Relaxed structures from a DFT study of N on C's site at the single Shockley stacking fault (4,2) on (0001) in SiC (P63mc)

They can include metastable forms and reference structures, such as a clean host or a free molecule. Learned potentials proposed many of the starting structures, and made any amorphous part.

A guest at one site (C143NSi144, charge +1), relaxed in r2SCAN:
288
Lattice="9.2357 -5.3322 0 0 10.6644 0 -1.5393 -0.8887 30.214" pbc="T T T"
Si 4.618 -2.666 0.001
Si 7.696 -2.666 0.001
Si 0 0 0.001
Si 3.079 0 0.001
Si 6.157 0 0.001
Si 1.539 2.666 0.001
Si 4.618 2.666 0.001
Si 7.696 2.666 0.001
Si 0 5.332 0.001
Si 3.079 5.332 0.001
Si 6.157 5.332 0.001
Si 1.539 7.998 0.001
C 4.618 -2.666 1.895
C 7.696 -2.666 1.895
C 0 0 1.895
C 3.079 0 1.895
C 6.157 0 1.895
C 1.539 2.666 1.895
C 4.618 2.666 1.895
C 7.696 2.666 1.895
C 0 5.332 1.895
C 3.079 5.332 1.895
C 6.157 5.332 1.895
C 1.539 7.998 1.895
Si 6.157 -3.555 2.519
Si 1.539 -0.889 2.519
Si 4.618 -0.889 2.519
Si 7.696 -0.889 2.519
Si 0 1.777 2.519
Si 3.079 1.777 2.519
Si 6.157 1.777 2.519
Si 1.539 4.443 2.519
Si 4.618 4.443 2.519
Si 7.696 4.443 2.519
Si 0 7.109 2.519
Si 3.079 7.109 2.519
C 6.157 -3.555 4.409
C 1.539 -0.889 4.409
C 4.618 -0.889 4.409
C 7.696 -0.889 4.409
C 0 1.777 4.409
C 3.078 1.778 4.409
C 6.157 1.778 4.409
C 1.539 4.444 4.409
C 4.618 4.444 4.409
C 7.696 4.444 4.409
C 0 7.11 4.409
C 3.078 7.11 4.409
Si 7.696 -4.443 5.033
Si 3.078 -1.777 5.033
Si 6.157 -1.777 5.033
Si 1.539 0.889 5.033
Si 4.618 0.889 5.033
Si 7.696 0.889 5.033
Si 0 3.555 5.033
Si 3.079 3.555 5.033
Si 6.157 3.555 5.033
Si 1.539 6.221 5.033
Si 4.618 6.221 5.033
Si 0 8.887 5.033
C 7.696 -4.443 6.925
C 3.078 -1.777 6.925
C 6.157 -1.777 6.925
C 1.539 0.889 6.925
C 4.618 0.889 6.925
C 7.697 0.889 6.925
C 0 3.555 6.925
C 3.079 3.555 6.925
C 6.157 3.555 6.925
C 1.539 6.221 6.925
C 4.618 6.221 6.925
C 0 8.887 6.925
Si 4.617 -2.666 7.552
Si 7.696 -2.666 7.551
Si 0 0 7.551
Si 3.079 0 7.551
Si 6.157 0 7.551
Si 1.539 2.666 7.551
Si 4.618 2.667 7.552
Si 7.696 2.666 7.551
Si 0 5.332 7.551
Si 3.079 5.332 7.551
Si 6.157 5.332 7.551
Si 1.539 7.998 7.551
C 6.157 0 9.449
C 3.079 5.332 9.449
C 4.617 -2.665 9.451
C 7.696 -2.666 9.451
C 0 0 9.45
C 3.079 0 9.451
C 1.54 2.666 9.451
C 4.619 2.667 9.451
C 7.697 2.666 9.451
C 0 5.331 9.451
C 6.157 5.333 9.451
C 1.539 7.998 9.451
Si 7.696 -4.444 10.067
Si 3.077 -1.777 10.069
Si 6.157 -1.777 10.068
Si 1.54 0.889 10.067
Si 4.619 0.889 10.068
Si 7.696 0.888 10.068
Si 0 3.553 10.069
Si 3.079 3.555 10.068
Si 6.159 3.556 10.069
Si 1.54 6.22 10.068
Si 4.617 6.221 10.068
Si 0 8.887 10.067
C 7.697 -4.444 11.965
C 3.076 -1.776 11.968
C 6.156 -1.778 11.962
C 1.54 0.888 11.965
C 4.619 0.889 11.962
C 7.697 0.887 11.962
C 0 3.551 11.968
C 3.08 3.555 11.962
C 6.16 3.556 11.968
C 1.539 6.219 11.963
C 4.617 6.221 11.963
C 0 8.886 11.965
Si 6.155 -3.554 12.581
Si 1.536 -0.887 12.582
Si 4.618 -0.888 12.583
Si 7.696 -0.89 12.583
Si 0 1.773 12.582
Si 3.081 1.778 12.581
Si 6.159 1.776 12.583
Si 1.541 4.442 12.583
Si 4.618 4.444 12.583
Si 7.7 4.445 12.582
Si 0 7.106 12.581
Si 3.078 7.108 12.583
C 6.156 -3.555 14.477
C 1.533 -0.886 14.495
C 4.616 -0.888 14.479
C 7.697 -0.892 14.479
C 0 1.769 14.495
C 3.08 1.777 14.477
C 6.159 1.777 14.479
C 1.54 4.44 14.479
C 4.62 4.444 14.479
C 7.704 4.446 14.495
C 0 7.107 14.477
C 3.077 7.11 14.479
Si 4.616 -2.666 15.099
Si 7.691 -2.666 15.097
Si 0 -0.001 15.076
Si 3.083 0.003 15.097
Si 6.157 -0.001 15.1
Si 1.545 2.666 15.097
Si 4.62 2.666 15.099
Si 7.699 2.659 15.097
Si 0 5.329 15.099
Si 3.079 5.331 15.1
Si 6.154 5.335 15.097
Si 1.538 7.992 15.097
C 4.619 -2.668 16.989
C 7.709 -2.682 16.988
N 0.001 -0.001 16.991
C 3.06 -0.004 16.988
C 6.158 -0.001 16.99
C 1.528 2.65 16.988
C 4.618 2.665 16.989
C 7.704 2.683 16.988
C 0.001 5.331 16.989
C 3.079 5.331 16.99
C 6.177 5.328 16.988
C 1.533 8.015 16.988
Si 7.679 -4.434 17.632
Si 3.083 -1.781 17.629
Si 6.157 -1.781 17.628
Si 1.558 0.898 17.632
Si 4.616 0.889 17.628
Si 7.699 0.888 17.628
Si 0.001 3.558 17.628
Si 3.08 3.551 17.628
Si 6.154 3.551 17.629
Si 1.537 6.22 17.628
Si 4.62 6.221 17.628
Si 0.001 8.865 17.632
C 7.708 -4.451 19.502
C 3.082 -1.78 19.514
C 6.16 -1.78 19.515
C 1.529 0.881 19.502
C 4.616 0.886 19.515
C 7.697 0.89 19.515
C 0 3.556 19.514
C 3.077 3.552 19.515
C 6.155 3.552 19.514
C 1.54 6.223 19.515
C 4.621 6.218 19.515
C 0.001 8.898 19.502
Si 4.621 -2.669 20.148
Si 7.7 -2.663 20.145
Si 3.081 -0.006 20.145
Si 6.158 -0.001 20.146
Si 1.537 2.669 20.145
Si 4.616 2.663 20.148
Si 7.692 2.665 20.145
Si 0 5.334 20.148
Si 3.079 5.331 20.146
Si 6.156 5.326 20.145
Si 1.545 7.997 20.145
Si 0.001 -0.001 20.155
C 4.618 -2.667 22.027
C 7.697 -2.67 22.024
C 0 -0.001 22.027
C 3.076 0 22.024
C 6.157 -0.001 22.026
C 1.539 2.662 22.024
C 4.618 2.665 22.027
C 7.699 2.666 22.024
C 0 5.331 22.027
C 3.079 5.331 22.026
C 6.16 5.332 22.024
C 1.538 7.999 22.024
Si 6.157 -3.556 22.665
Si 1.54 -0.89 22.666
Si 4.618 -0.89 22.664
Si 7.697 -0.89 22.664
Si 0 1.777 22.666
Si 3.079 1.776 22.665
Si 6.158 1.776 22.664
Si 1.54 4.442 22.664
Si 4.618 4.443 22.664
Si 7.696 4.442 22.666
Si 0 7.108 22.665
Si 3.079 7.108 22.664
C 6.157 -3.556 24.552
C 1.539 -0.89 24.553
C 4.617 -0.889 24.552
C 7.696 -0.89 24.552
C 0 1.776 24.553
C 3.079 1.776 24.552
C 6.158 1.777 24.552
C 1.54 4.442 24.552
C 4.619 4.443 24.552
C 7.697 4.443 24.553
C 0 7.109 24.552
C 3.078 7.109 24.552
Si 4.618 -2.667 25.183
Si 7.696 -2.667 25.184
Si 0 -0.001 25.184
Si 3.079 -0.001 25.184
Si 6.157 -0.001 25.183
Si 1.54 2.665 25.184
Si 4.618 2.665 25.183
Si 7.697 2.665 25.184
Si 0 5.331 25.183
Si 3.079 5.331 25.183
Si 6.157 5.332 25.184
Si 1.539 7.997 25.184
C 4.618 -2.667 27.066
C 7.696 -2.667 27.067
C 0 -0.001 27.067
C 3.079 -0.001 27.067
C 6.157 -0.001 27.066
C 1.539 2.665 27.067
C 4.618 2.666 27.066
C 7.696 2.665 27.067
C 0 5.331 27.066
C 3.079 5.332 27.066
C 6.157 5.332 27.067
C 1.539 7.998 27.067
Si 7.696 -4.444 27.697
Si 3.079 -1.778 27.697
Si 6.157 -1.778 27.697
Si 1.539 0.888 27.697
Si 4.618 0.888 27.697
Si 7.696 0.888 27.697
Si 0 3.554 27.697
Si 3.079 3.554 27.697
Si 6.157 3.554 27.697
Si 1.539 6.22 27.697
Si 4.618 6.22 27.697
Si 0 8.886 27.697
C 7.696 -4.444 29.583
C 3.079 -1.778 29.582
C 6.157 -1.778 29.582
C 1.539 0.888 29.583
C 4.618 0.888 29.582
C 7.696 0.888 29.582
C 0 3.554 29.582
C 3.079 3.554 29.582
C 6.157 3.554 29.582
C 1.539 6.22 29.582
C 4.618 6.221 29.582
C 0 8.887 29.583

A guest at one site (C143NSi144, charge +1), relaxed in r2SCAN:
288
Lattice="9.2357 -5.3322 0 0 10.6644 0 -1.5393 -0.8887 30.214" pbc="T T T"
Si 4.618 -2.666 0.001
Si 7.696 -2.666 0.001
Si 0 0 0
Si 3.078 0 0
Si 6.157 0 0
Si 1.539 2.666 0
Si 4.618 2.666 0.001
Si 7.696 2.666 0.001
Si 0 5.332 0.001
Si 3.078 5.332 0
Si 6.157 5.332 0.001
Si 1.539 7.998 0.001
C 4.618 -2.666 1.896
C 7.696 -2.666 1.896
C 0 0 1.896
C 3.078 0 1.896
C 6.157 0 1.896
C 1.539 2.666 1.896
C 4.618 2.666 1.896
C 7.696 2.666 1.896
C 0 5.332 1.896
C 3.078 5.332 1.896
C 6.157 5.332 1.896
C 1.539 7.998 1.896
Si 6.157 -3.555 2.518
Si 1.539 -0.889 2.518
Si 4.618 -0.889 2.518
Si 7.696 -0.889 2.518
Si 0 1.777 2.518
Si 3.078 1.777 2.518
Si 6.157 1.777 2.518
Si 1.539 4.443 2.518
Si 4.617 4.443 2.518
Si 7.696 4.443 2.518
Si 0 7.11 2.518
Si 3.078 7.11 2.518
C 6.157 -3.555 4.411
C 1.539 -0.889 4.41
C 4.617 -0.889 4.41
C 7.696 -0.889 4.41
C 0 1.777 4.41
C 3.078 1.777 4.41
C 6.157 1.777 4.41
C 1.539 4.443 4.41
C 4.617 4.443 4.41
C 7.696 4.443 4.41
C 0 7.109 4.411
C 3.078 7.109 4.41
Si 7.696 -4.444 5.032
Si 3.078 -1.777 5.032
Si 6.157 -1.777 5.032
Si 1.539 0.889 5.032
Si 4.617 0.889 5.032
Si 7.696 0.888 5.032
Si 0 3.555 5.032
Si 3.078 3.555 5.032
Si 6.157 3.555 5.032
Si 1.539 6.221 5.032
Si 4.617 6.221 5.032
Si 0 8.887 5.032
C 7.697 -4.444 6.926
C 3.078 -1.778 6.926
C 6.156 -1.777 6.926
C 1.539 0.889 6.926
C 4.617 0.889 6.926
C 7.695 0.888 6.927
C 0 3.555 6.926
C 3.078 3.554 6.926
C 6.157 3.555 6.926
C 1.539 6.22 6.926
C 4.617 6.22 6.926
C 0 8.887 6.926
Si 4.617 -2.667 7.55
Si 7.696 -2.666 7.55
Si 0.001 0 7.552
Si 3.078 0 7.55
Si 6.156 0 7.552
Si 1.539 2.666 7.55
Si 4.618 2.666 7.55
Si 7.696 2.666 7.55
Si -0.001 5.332 7.55
Si 3.078 5.331 7.552
Si 6.157 5.332 7.55
Si 1.539 7.998 7.55
C 4.617 -2.668 9.45
C 7.696 -2.666 9.45
C 0.003 0.001 9.456
C 3.078 -0.001 9.453
C 6.154 0.001 9.456
C 1.539 2.666 9.453
C 4.618 2.666 9.453
C 7.697 2.667 9.45
C -0.001 5.332 9.45
C 3.079 5.328 9.456
C 6.158 5.332 9.45
C 1.54 7.997 9.45
Si 7.697 -4.443 10.068
Si 3.079 -1.781 10.067
Si 6.156 -1.778 10.068
Si 1.542 0.89 10.067
Si 4.615 0.89 10.067
Si 7.696 0.89 10.068
Si -0.002 3.556 10.067
Si 3.079 3.551 10.067
Si 6.159 3.556 10.067
Si 1.538 6.22 10.068
Si 4.619 6.22 10.068
Si 0.001 8.886 10.068
C 7.699 -4.443 11.963
C 3.079 -1.78 11.961
C 6.156 -1.777 11.963
C 1.546 0.892 11.98
C 4.612 0.892 11.98
C 7.695 0.889 11.963
C 3.079 3.547 11.98
C -0.001 3.555 11.961
C 6.159 3.555 11.961
C 1.54 6.218 11.963
C 4.618 6.218 11.963
C 0.002 8.887 11.963
Si 6.158 -3.555 12.584
Si 1.541 -0.895 12.582
Si 4.617 -0.895 12.582
Si 7.695 -0.888 12.585
Si -0.004 1.781 12.582
Si 3.079 1.777 12.561
Si 6.162 1.781 12.582
Si 1.534 4.444 12.582
Si 4.624 4.444 12.582
Si 7.699 4.444 12.585
Si 0 7.109 12.585
Si 3.079 7.106 12.585
C 6.158 -3.556 14.475
C 1.546 -0.872 14.474
C 4.612 -0.872 14.474
C 7.697 -0.89 14.476
C 0.019 1.773 14.474
N 3.079 1.777 14.478
C 6.139 1.773 14.474
C 1.552 4.428 14.474
C 4.607 4.429 14.474
C 7.697 4.443 14.476
C 0.001 7.109 14.475
C 3.079 7.109 14.476
Si 4.617 -2.667 15.108
Si 7.698 -2.665 15.108
Si -0.003 -0.003 15.11
Si 3.079 -0.023 15.113
Si 6.162 -0.003 15.11
Si 1.521 2.676 15.113
Si 4.637 2.676 15.113
Si 7.696 2.667 15.108
Si 0 5.329 15.108
Si 3.079 5.336 15.11
Si 6.159 5.33 15.108
Si 1.542 7.998 15.108
C 4.619 -2.664 16.989
C 7.699 -2.669 16.989
C 0 -0.001 16.99
C 3.079 0.014 16.976
C 6.159 -0.001 16.99
C 1.553 2.658 16.976
C 4.606 2.658 16.976
C 7.695 2.663 16.989
C 0.004 5.33 16.989
C 3.08 5.333 16.99
C 6.155 5.331 16.989
C 1.54 8 16.989
Si 7.696 -4.446 17.629
Si 3.079 -1.779 17.624
Si 6.16 -1.779 17.629
Si 1.535 0.885 17.63
Si 4.624 0.885 17.63
Si 7.699 0.887 17.629
Si 0 3.555 17.624
Si 3.08 3.56 17.63
Si 6.159 3.555 17.624
Si 1.541 6.222 17.629
Si 4.619 6.222 17.629
Si -0.001 8.885 17.629
C 7.696 -4.445 19.515
C 3.079 -1.773 19.51
C 6.159 -1.778 19.514
C 1.54 0.888 19.513
C 4.618 0.888 19.513
C 7.698 0.887 19.514
C 0.005 3.552 19.51
C 3.079 3.554 19.513
C 6.154 3.552 19.51
C 1.541 6.222 19.514
C 4.618 6.222 19.514
C -0.001 8.886 19.515
Si 4.619 -2.665 20.145
Si 7.698 -2.668 20.145
Si -0.001 -0.001 20.146
Si 3.079 0 20.147
Si 6.159 -0.001 20.146
Si 1.541 2.665 20.147
Si 4.618 2.665 20.147
Si 7.696 2.664 20.145
Si 0.002 5.331 20.145
Si 3.079 5.333 20.146
Si 6.156 5.331 20.145
Si 1.54 7.999 20.145
C 4.618 -2.666 22.026
C 7.698 -2.666 22.026
C 0.001 0 22.027
C 3.079 0 22.027
C 6.158 0 22.027
C 1.54 2.666 22.027
C 4.618 2.665 22.027
C 7.696 2.666 22.026
C 0.001 5.331 22.026
C 3.079 5.332 22.027
C 6.157 5.331 22.026
C 1.54 7.999 22.026
Si 6.158 -3.555 22.663
Si 1.54 -0.889 22.664
Si 4.619 -0.889 22.664
Si 7.697 -0.889 22.664
Si 0.001 1.777 22.664
Si 3.079 1.777 22.665
Si 6.158 1.777 22.664
Si 1.54 4.443 22.664
Si 4.618 4.443 22.664
Si 7.697 4.443 22.664
Si 0.001 7.109 22.663
Si 3.079 7.109 22.664
C 6.157 -3.555 24.553
C 1.54 -0.889 24.554
C 4.618 -0.889 24.554
C 7.697 -0.889 24.553
C 0 1.777 24.554
C 3.079 1.777 24.554
C 6.157 1.777 24.554
C 1.54 4.443 24.554
C 4.618 4.443 24.554
C 7.697 4.443 24.553
C 0 7.109 24.553
C 3.079 7.109 24.553
Si 4.618 -2.666 25.182
Si 7.697 -2.666 25.182
Si 0 0 25.182
Si 3.079 0 25.183
Si 6.157 0 25.182
Si 1.539 2.666 25.183
Si 4.618 2.666 25.183
Si 7.697 2.666 25.182
Si 0 5.332 25.182
Si 3.079 5.332 25.182
Si 6.157 5.332 25.182
Si 1.54 7.998 25.182
C 4.618 -2.666 27.068
C 7.696 -2.666 27.068
C 0 0 27.068
C 3.079 0 27.068
C 6.157 0 27.068
C 1.539 2.666 27.068
C 4.618 2.666 27.068
C 7.697 2.666 27.068
C 0 5.332 27.068
C 3.079 5.332 27.068
C 6.157 5.332 27.068
C 1.539 7.998 27.068
Si 7.696 -4.444 27.696
Si 3.079 -1.778 27.696
Si 6.157 -1.778 27.696
Si 1.539 0.889 27.696
Si 4.618 0.889 27.696
Si 7.696 0.889 27.696
Si 0 3.555 27.696
Si 3.079 3.555 27.696
Si 6.157 3.555 27.696
Si 1.539 6.221 27.696
Si 4.618 6.221 27.696
Si 0 8.887 27.696
C 7.696 -4.444 29.584
C 3.078 -1.778 29.584
C 6.157 -1.778 29.584
C 1.539 0.889 29.584
C 4.618 0.889 29.584
C 7.696 0.889 29.584
C 0 3.555 29.584
C 3.078 3.555 29.584
C 6.157 3.555 29.584
C 1.539 6.221 29.584
C 4.618 6.221 29.584
C 0 8.887 29.584

A guest at one site (C143NSi144, charge +1), relaxed in r2SCAN:
288
Lattice="9.2357 -5.3322 0 0 10.6644 0 -1.5393 -0.8887 30.214" pbc="T T T"
Si 4.619 -2.667 0.002
Si 7.697 -2.667 0.002
Si 0.001 -0.001 0.002
Si 3.079 -0.001 0.002
Si 6.158 -0.001 0.002
Si 1.54 2.665 0.002
Si 4.619 2.665 0.002
Si 7.697 2.665 0.002
Si 0.001 5.331 0.002
Si 3.079 5.331 0.002
Si 6.158 5.331 0.002
Si 1.54 7.997 0.002
C 4.619 -2.667 1.893
C 7.697 -2.667 1.893
C 0.001 -0.001 1.893
C 3.079 -0.001 1.893
C 6.158 -0.001 1.893
C 1.54 2.665 1.893
C 4.619 2.665 1.893
C 7.697 2.665 1.893
C 0.001 5.331 1.893
C 3.079 5.331 1.893
C 6.158 5.331 1.893
C 1.54 7.997 1.893
Si 6.158 -3.556 2.52
Si 1.54 -0.89 2.52
Si 4.619 -0.89 2.52
Si 7.697 -0.89 2.52
Si 0.001 1.776 2.52
Si 3.079 1.777 2.52
Si 6.158 1.777 2.52
Si 1.54 4.443 2.52
Si 4.619 4.443 2.52
Si 7.697 4.443 2.52
Si 0.001 7.109 2.52
Si 3.079 7.109 2.52
C 6.158 -3.556 4.408
C 1.54 -0.89 4.408
C 4.619 -0.89 4.408
C 7.697 -0.89 4.408
C 0.001 1.776 4.408
C 3.079 1.776 4.408
C 6.158 1.776 4.408
C 1.54 4.443 4.408
C 4.619 4.443 4.408
C 7.697 4.443 4.408
C 0.001 7.109 4.408
C 3.079 7.109 4.408
Si 7.697 -4.444 5.034
Si 3.079 -1.778 5.034
Si 6.158 -1.778 5.034
Si 1.54 0.888 5.034
Si 4.619 0.888 5.034
Si 7.697 0.888 5.034
Si 0.001 3.554 5.034
Si 3.079 3.554 5.034
Si 6.158 3.554 5.034
Si 1.54 6.22 5.034
Si 4.619 6.22 5.034
Si 0.001 8.886 5.034
C 7.697 -4.444 6.924
C 3.079 -1.778 6.924
C 6.158 -1.778 6.923
C 1.54 0.888 6.924
C 4.619 0.888 6.924
C 7.697 0.888 6.924
C 0.001 3.554 6.924
C 3.079 3.554 6.924
C 6.158 3.554 6.924
C 1.54 6.22 6.923
C 4.619 6.22 6.924
C 0.001 8.886 6.924
Si 4.618 -2.667 7.552
Si 7.697 -2.667 7.552
Si 0.001 -0.001 7.552
Si 3.079 -0.001 7.552
Si 6.158 -0.001 7.552
Si 1.54 2.665 7.552
Si 4.619 2.665 7.552
Si 7.697 2.665 7.552
Si 0.001 5.331 7.552
Si 3.079 5.331 7.552
Si 6.158 5.331 7.552
Si 1.54 7.997 7.552
C 4.618 -2.667 9.449
C 0.001 -0.001 9.45
C 3.079 -0.001 9.45
C 6.158 -0.001 9.449
C 1.54 2.665 9.45
C 7.697 2.665 9.449
C 0.001 5.331 9.449
C 3.079 5.331 9.449
C 6.158 5.331 9.449
C 7.697 -2.667 9.45
C 4.619 2.665 9.45
C 1.54 7.997 9.45
Si 7.697 -4.444 10.07
Si 3.079 -1.778 10.07
Si 6.157 -1.778 10.07
Si 1.54 0.888 10.069
Si 4.618 0.888 10.07
Si 7.697 0.888 10.069
Si 0.001 3.554 10.07
Si 3.079 3.554 10.07
Si 6.158 3.554 10.07
Si 1.54 6.219 10.07
Si 4.618 6.22 10.069
Si 0.001 8.886 10.07
C 7.697 -4.444 11.964
C 3.079 -1.779 11.964
C 6.156 -1.778 11.964
C 1.54 0.888 11.964
C 4.618 0.888 11.964
C 7.697 0.888 11.962
C 0 3.554 11.964
C 3.079 3.554 11.964
C 6.159 3.555 11.964
C 1.54 6.218 11.964
C 4.618 6.22 11.962
C 0.001 8.886 11.964
Si 6.157 -3.555 12.584
Si 1.54 -0.89 12.584
Si 4.617 -0.889 12.585
Si 7.696 -0.889 12.584
Si 0 1.776 12.584
Si 3.079 1.776 12.584
Si 6.158 1.777 12.584
Si 1.54 4.441 12.585
Si 4.619 4.443 12.584
Si 7.699 4.443 12.585
Si 0 7.108 12.584
Si 3.079 7.108 12.584
C 6.157 -3.555 14.479
C 1.54 -0.89 14.483
C 4.615 -0.888 14.485
C 7.696 -0.889 14.479
C 0 1.777 14.483
C 3.079 1.776 14.483
C 6.159 1.777 14.479
C 1.54 4.439 14.485
C 4.619 4.443 14.479
C 7.7 4.444 14.485
C 0.001 7.107 14.479
C 3.079 7.107 14.479
Si 4.617 -2.668 15.099
Si 7.694 -2.666 15.097
Si 0.004 0.001 15.099
Si 3.076 0.001 15.099
Si 6.157 0.001 15.099
Si 1.54 2.662 15.099
Si 4.621 2.667 15.097
Si 7.698 2.665 15.099
Si -0.001 5.33 15.099
Si 3.08 5.33 15.099
Si 6.158 5.333 15.099
Si 1.54 7.994 15.097
C 4.616 -2.666 16.994
C 7.695 -2.666 16.992
C 0.007 0.003 17.013
C 3.072 0.003 17.013
C 6.156 0.001 16.994
C 1.54 2.658 17.013
C 4.62 2.666 16.992
C 7.699 2.666 16.994
C 0 5.329 16.994
C 3.079 5.329 16.994
C 6.159 5.333 16.994
C 1.54 7.995 16.992
Si 7.692 -4.439 17.618
Si 3.077 -1.785 17.618
Si 6.155 -1.777 17.62
Si 1.54 0.888 17.598
Si 4.623 0.893 17.618
Si 7.697 0.888 17.62
Si -0.007 3.555 17.618
Si 3.086 3.555 17.618
Si 6.16 3.555 17.62
Si 1.54 6.217 17.62
Si 4.618 6.22 17.62
Si 0.003 8.88 17.618
C 7.715 -4.439 19.514
C 3.066 -1.765 19.514
C 6.156 -1.777 19.516
N 1.54 0.888 19.515
C 4.6 0.893 19.514
C 7.697 0.888 19.515
C 0.005 3.536 19.514
C 3.074 3.536 19.514
C 6.159 3.555 19.516
C 1.54 6.218 19.516
C 4.618 6.22 19.515
C 0.014 8.899 19.514
Si 4.618 -2.665 20.146
Si 7.691 -2.664 20.15
Si -0.019 -0.012 20.149
Si 3.099 -0.012 20.149
Si 6.156 -0.001 20.146
Si 1.54 2.688 20.149
Si 4.624 2.669 20.15
Si 7.697 2.667 20.146
Si 0.002 5.33 20.146
Si 3.078 5.33 20.146
Si 6.159 5.331 20.146
Si 1.54 7.991 20.149
C 4.615 -2.666 22.026
C 7.695 -2.666 22.028
C 0.013 0.006 22.013
C 3.066 0.007 22.013
C 6.155 0.001 22.026
C 1.54 2.651 22.013
C 4.62 2.666 22.028
C 7.7 2.666 22.026
C 0 5.328 22.026
C 3.08 5.328 22.026
C 6.16 5.333 22.026
C 1.54 7.996 22.028
Si 6.156 -3.554 22.667
Si 1.54 -0.896 22.667
Si 4.619 -0.89 22.661
Si 7.695 -0.889 22.667
Si -0.005 1.78 22.667
Si 3.084 1.78 22.667
Si 6.159 1.778 22.667
Si 1.54 4.443 22.661
Si 4.62 4.444 22.667
Si 7.696 4.442 22.661
Si 0.001 7.106 22.667
Si 3.079 7.107 22.667
C 4.614 -0.887 24.547
C 1.54 4.438 24.547
C 7.701 4.445 24.547
C 6.157 -3.554 24.552
C 1.54 -0.889 24.55
C 7.695 -0.889 24.552
C 0.001 1.776 24.55
C 3.079 1.776 24.55
C 6.159 1.778 24.552
C 4.62 4.443 24.552
C 0.001 7.107 24.552
C 3.079 7.107 24.552
Si 4.617 -2.667 25.183
Si 7.696 -2.666 25.184
Si 0.002 0 25.185
Si 3.078 0 25.185
Si 6.157 0 25.183
Si 1.54 2.664 25.185
Si 4.62 2.666 25.184
Si 7.699 2.666 25.183
Si 0 5.33 25.183
Si 3.08 5.33 25.183
Si 6.159 5.333 25.183
Si 1.54 7.996 25.184
C 4.618 -2.666 27.065
C 7.697 -2.667 27.066
C 0.001 -0.001 27.065
C 3.079 -0.001 27.065
C 6.157 -0.001 27.065
C 1.54 2.665 27.065
C 4.618 2.665 27.066
C 7.697 2.666 27.065
C 0.001 5.331 27.065
C 3.079 5.331 27.065
C 6.159 5.331 27.065
C 1.54 7.998 27.066
Si 7.697 -4.444 27.698
Si 3.079 -1.778 27.698
Si 6.158 -1.778 27.697
Si 1.54 0.888 27.698
Si 4.619 0.888 27.698
Si 7.697 0.888 27.696
Si 0.001 3.554 27.698
Si 3.079 3.554 27.698
Si 6.158 3.554 27.697
Si 1.54 6.22 27.697
Si 4.619 6.22 27.696
Si 0.001 8.886 27.698
C 7.697 -4.444 29.581
C 3.079 -1.778 29.581
C 6.158 -1.778 29.581
C 1.54 0.888 29.581
C 4.619 0.888 29.581
C 7.697 0.888 29.58
C 0.001 3.554 29.581
C 3.079 3.554 29.581
C 6.158 3.554 29.581
C 1.54 6.22 29.581
C 4.619 6.22 29.58
C 0.001 8.886 29.581
